Relaxed structures: I4/mmm Pr2O2Te(103) on Pm-3m BaSnO3(110)

2 cells of Pr2O2Te(103) on 3 of BaSnO3(110), with [010] along [001]; the film is strained by +1.1% and −1.9% in the plane and +0.8% along its normal. The learned potential PET-MAD placed the film on the substrate, for up to three pairs of terminations. DFT then relaxed up to 6 Å on each side of the interface, with the rest of the substrate held and the rest of the film rigid, and the same atoms of each slab alone.

The interface (21 Ba, 91 O, 28 Pr, 21 Sn and 14 Te atoms), relaxed in r2SCAN+rVV10:
175
Lattice="4.1233 0 0 0 17.4936 0 0 0 53.76" pbc="T T F"
O 2.063 4.47 6.502
O 2.063 10.302 6.502
O 2.063 16.133 6.502
Ba 0.001 5.684 7.511
Ba 0.001 11.515 7.511
Ba 0.001 17.346 7.511
O 0.001 2.621 7.654
O 0.001 8.452 7.654
O 0.001 14.284 7.654
Sn 2.063 2.974 7.752
Sn 2.063 8.805 7.752
Sn 2.063 14.636 7.752
O 2.062 1.304 8.95
O 2.062 7.136 8.95
O 2.062 12.967 8.95
O 2.058 4.23 9.323
O 2.058 10.061 9.323
O 2.058 15.892 9.323
O 4.123 0.017 10.582
Ba 4.121 2.889 10.632
Sn 2.061 5.826 10.586
O 4.123 5.848 10.582
Ba 4.121 8.72 10.632
Sn 2.061 11.657 10.586
O 4.123 11.679 10.582
Ba 4.121 14.551 10.632
Sn 2.061 17.488 10.586
O 2.062 1.458 12.055
O 2.062 4.373 12.055
O 2.062 7.289 12.055
O 2.062 10.205 12.055
O 2.062 13.12 12.055
O 2.062 16.036 12.055
Ba 0 0 13.512
O 0 2.916 13.512
Sn 2.062 2.916 13.512
Ba 0 5.831 13.512
O 0 8.747 13.512
Sn 2.062 8.747 13.512
Ba 0 11.662 13.512
O 0 14.578 13.512
Sn 2.062 14.578 13.512
O 2.062 1.458 14.97
O 2.062 4.373 14.97
O 2.062 7.289 14.97
O 2.062 10.205 14.97
O 2.062 13.12 14.97
O 2.062 16.036 14.97
O 0 0 16.428
Sn 2.062 0 16.428
Ba 0 2.916 16.428
O 0 5.831 16.428
Sn 2.062 5.831 16.428
Ba 0 8.747 16.428
O 0 11.662 16.428
Sn 2.062 11.662 16.428
Ba 0 14.578 16.428
O 2.062 1.458 17.886
O 2.062 4.373 17.886
O 2.062 7.289 17.886
O 2.062 10.205 17.886
O 2.062 13.12 17.886
O 2.062 16.036 17.886
Ba 0 0 19.344
O 0 2.916 19.344
Sn 2.062 2.916 19.344
Ba 0 5.831 19.344
O 0 8.747 19.344
Sn 2.062 8.747 19.344
Ba 0 11.662 19.344
O 0 14.578 19.344
Sn 2.062 14.578 19.344
O 2.062 1.458 20.802
O 2.062 4.373 20.802
O 2.062 7.289 20.802
O 2.062 10.205 20.802
O 2.062 13.12 20.802
O 2.062 16.036 20.802
O 0 0.027 22.206
O 0 11.64 22.24
Sn 2.062 11.638 22.244
Ba 0 14.608 22.188
Sn 2.062 0.016 22.256
Ba 0 2.865 22.273
Sn 2.062 5.844 22.284
O 0 5.856 22.296
Ba 0 8.748 22.298
O 2.062 10.063 23.6
O 2.062 15.987 23.565
O 2.062 1.492 23.675
O 2.062 13.039 23.75
O 2.062 4.419 23.808
O 2.062 7.244 23.923
O 0 14.414 24.952
Sn 2.062 14.619 25.017
Ba 0 5.775 25.071
Ba 0.001 11.721 25.089
Sn 2.062 2.843 25.202
O 0 3.048 25.186
Sn 2.062 8.902 25.35
Ba 0.001 17.396 25.393
O 0.001 8.551 25.501
O 2.062 10.736 26.217
O 2.062 15.964 26.379
O 2.062 1.546 26.654
O 2.063 8.282 27.366
Te 2.063 4.856 27.965
O 0.001 17.211 27.985
Pr 0.001 7.633 28.3
Pr 0.001 1.948 28.391
Pr 2.063 10.739 28.526
Te 0.002 13.377 28.545
Pr 2.063 16.38 28.633
O 0.002 9.74 29.165
O 2.063 1.131 29.356
O 0.002 2.534 30.734
O 2.063 11.126 30.868
Te 2.063 7.457 31.259
Pr 2.063 1.608 31.539
Pr 0.002 4.717 31.462
Pr 2.063 13.414 31.468
Pr 0.002 10.297 31.562
Te 0.001 16.229 31.569
O 2.063 3.887 32.227
O 0.002 12.52 32.27
O 0.002 5.172 33.766
O 2.063 13.919 33.766
Te 0.002 1.487 34.501
Pr 2.064 4.273 34.537
Pr 0.001 7.445 34.468
Te 2.063 10.234 34.501
Pr 0.002 13.02 34.537
Pr 2.062 16.192 34.468
O 2.062 6.55 35.244
O 0 15.297 35.244
O 0.002 7.918 36.757
O 2.063 16.665 36.757
Pr 2.062 1.444 37.46
Te 0.002 4.233 37.492
Pr 2.064 7.019 37.529
Pr 0.001 10.191 37.46
Te 2.063 12.98 37.492
Pr 0.002 15.766 37.529
O 0 0.549 38.235
O 2.062 9.296 38.235
O 2.063 1.917 39.749
O 0.002 10.664 39.749
Pr 0.002 1.018 40.52
Pr 2.062 4.19 40.451
Te 0.002 6.979 40.484
Pr 2.064 9.765 40.52
Pr 0.001 12.937 40.451
Te 2.063 15.726 40.484
O 0 3.295 41.227
O 2.062 12.042 41.227
O 2.062 4.644 42.754
O 0.001 13.391 42.754
Pr 2.06 6.885 43.415
Pr 4.121 15.632 43.415
Te 2.062 0.949 43.537
Te 0.001 9.696 43.537
Pr 4.122 3.739 43.572
Pr 2.061 12.485 43.572
O 4.123 6.029 44.228
O 2.061 14.776 44.228
O 2.06 7.334 45.764
O 4.122 16.081 45.764
Pr 4.115 0.791 46.52
Te 2.056 3.691 46.515
Pr 4.12 6.428 46.502
Pr 2.053 9.538 46.52
Te 4.118 12.438 46.515
Pr 2.059 15.175 46.502
O 4.123 8.67 47.216
O 2.061 17.417 47.216

The strained slab of I4/mmm Pr2O2Te(103) alone (28 O, 28 Pr and 14 Te atoms), relaxed in r2SCAN+rVV10:
70
Lattice="4.1233 0 0 0 17.4936 0 0 0 33.6" pbc="T T F"
O 2.066 8.465 7.083
O 0.004 17.212 7.083
Te 2.066 4.691 7.827
Pr 0.004 7.603 7.807
Te 0.004 13.438 7.827
Pr 2.066 16.349 7.807
Pr 0.005 1.943 7.854
Pr 2.066 10.689 7.854
O 2.066 1.054 8.568
O 0.005 9.8 8.568
O 0.005 2.358 10.112
O 2.067 11.105 10.112
Pr 0.005 4.643 10.747
Pr 2.067 13.39 10.747
Te 2.067 7.461 10.769
Te 0.006 16.208 10.769
Pr 2.067 1.519 10.893
Pr 0.005 10.266 10.893
O 2.067 3.761 11.562
O 0.005 12.508 11.562
O 0.006 5.133 13.071
O 2.067 13.88 13.071
Te 0.006 1.448 13.806
Pr 2.067 4.234 13.842
Pr 0.004 7.406 13.774
Te 2.067 10.195 13.806
Pr 0.006 12.981 13.842
Pr 2.066 16.153 13.774
O 2.066 6.512 14.549
O 0.004 15.258 14.549
O 0.006 7.88 16.062
O 2.067 16.626 16.062
Pr 2.066 1.405 16.765
Te 0.006 4.194 16.797
Pr 2.067 6.98 16.834
Pr 0.004 10.152 16.765
Te 2.067 12.941 16.797
Pr 0.006 15.727 16.834
O 0.004 0.511 17.541
O 2.066 9.258 17.541
O 2.067 1.879 19.054
O 0.006 10.625 19.054
Pr 0.006 0.979 19.825
Pr 2.066 4.151 19.756
Te 0.006 6.94 19.789
Pr 2.067 9.726 19.825
Pr 0.004 12.898 19.756
Te 2.067 15.687 19.789
O 0.004 3.257 20.532
O 2.066 12.003 20.532
O 2.066 4.605 22.06
O 0.005 13.352 22.06
Pr 2.064 6.847 22.721
Pr 0.002 15.593 22.721
Te 2.066 0.911 22.842
Te 0.005 9.658 22.842
Pr 0.003 3.7 22.878
Pr 2.065 12.447 22.878
O 0.003 5.99 23.534
O 2.065 14.737 23.534
O 2.064 7.295 25.07
O 0.002 16.042 25.07
Pr 4.119 0.753 25.826
Te 2.06 3.653 25.82
Pr 0.001 6.389 25.808
Pr 2.057 9.499 25.826
Te 4.122 12.399 25.82
Pr 2.062 15.136 25.808
O 0.003 8.632 26.521
O 2.065 17.378 26.521
